W2RhC (P63/mmc)

This crystal was modelled from V2RhC (P63/mmc; itself a constructed crystal) by replacing V by W.

We optimised the atoms and lattice with plane-wave r2SCAN in our DFT code, keeping the symmetry. For comparison we relaxed it with PBEsol (our DFT code).

Computing times, on virtual CPUs of a shared AMD EPYC server
Method | k-points | One run
r2SCAN (our DFT code) | 14×14×3 | 38 s on 1 CPU
PBEsol (our DFT code) | 14×14×3 | 25 s on 1 CPU
OFR2 (VASP) | 14×14×3 | not given
r2SCAN+SOC (our DFT code) | 14×14×3 | 87 s on 1 CPU
HSE06 (our DFT code) | 11×11×3 | 35 s on 6 CPUs
HSEsol+SOC (our DFT code) | 11×11×3 | 3.5 min on 16 CPUs
PBEsol+DMFT (w2dynamics) | 20×20×4 | not given
One run is the wall time to compute the 8-atom cell from scratch, at fixed geometry with those k-points, plus any analysis of its bands, orbitals and charges, which differs between methods. DMFT's k-points and times are for primitive cells, which can have fewer atoms, and one run covers its bands and all the iterations of its loop.

The formation energy's elemental references include diamond-cubic C. The resistivity is only the part that phonons cause in a perfect, ordered crystal, by the Boltzmann equation with harmonic phonons and no thermal expansion. In tests, half of 74 compounds measured 1.1 to 2 times r2SCAN's value, or 1.2 to 2.1 times PBEsol's, in part from their defects. A quarter measured more, carbides often several times as much, and a few about a third less than was computed. Spin-orbit coupling is left out, and can matter with W: in tests with Ta, W, Re, Ir and Pt, leaving it out put the resistivity 4 to 36% low. The mean over directions is the inverse of the mean conductivity, and is near a polycrystal's value.

data_W2RhC
_symmetry_space_group_name_H-M 'P63/mmc'
_symmetry_Int_Tables_number 194
_cell_length_a 3.019
_cell_length_b 3.019
_cell_length_c 13.166
_cell_angle_alpha 90
_cell_angle_beta 90
_cell_angle_gamma 120
loop_
_atom_site_label
_atom_site_fract_x
_atom_site_fract_y
_atom_site_fract_z
C1 0 0 0
W1 0.6667 0.3333 0.0889
Rh1 0.3333 0.6667 0.25

Property | r2SCAN | PBEsol
Formation energy (eV/atom) | 0.017 | −0.027
Volume per atom (Å³) | 12.99 | 12.83
Resistivity from phonons at 300 K (mean over directions), in μΩ cm | 26.0 | 22.1
Bulk modulus (GPa) | n/a | 312

It has no band gap in r2SCAN, and the states at the Fermi level are mainly W d and Rh d. It has none in HSE06 or HSEsol+SOC either. Dynamical mean-field theory (PBEsol+DMFT in w2dynamics; U = 4.5 eV and J = 0.67 eV on Rh d) describes the paramagnet at 600 K. Such results depend on U and J. The paramagnet is a Fermi liquid. It has a mass enhancement of 1.1 and no large unscreened d moment.

At 0 K, r2SCAN finds no imaginary vibration in a supercell of 400 atoms.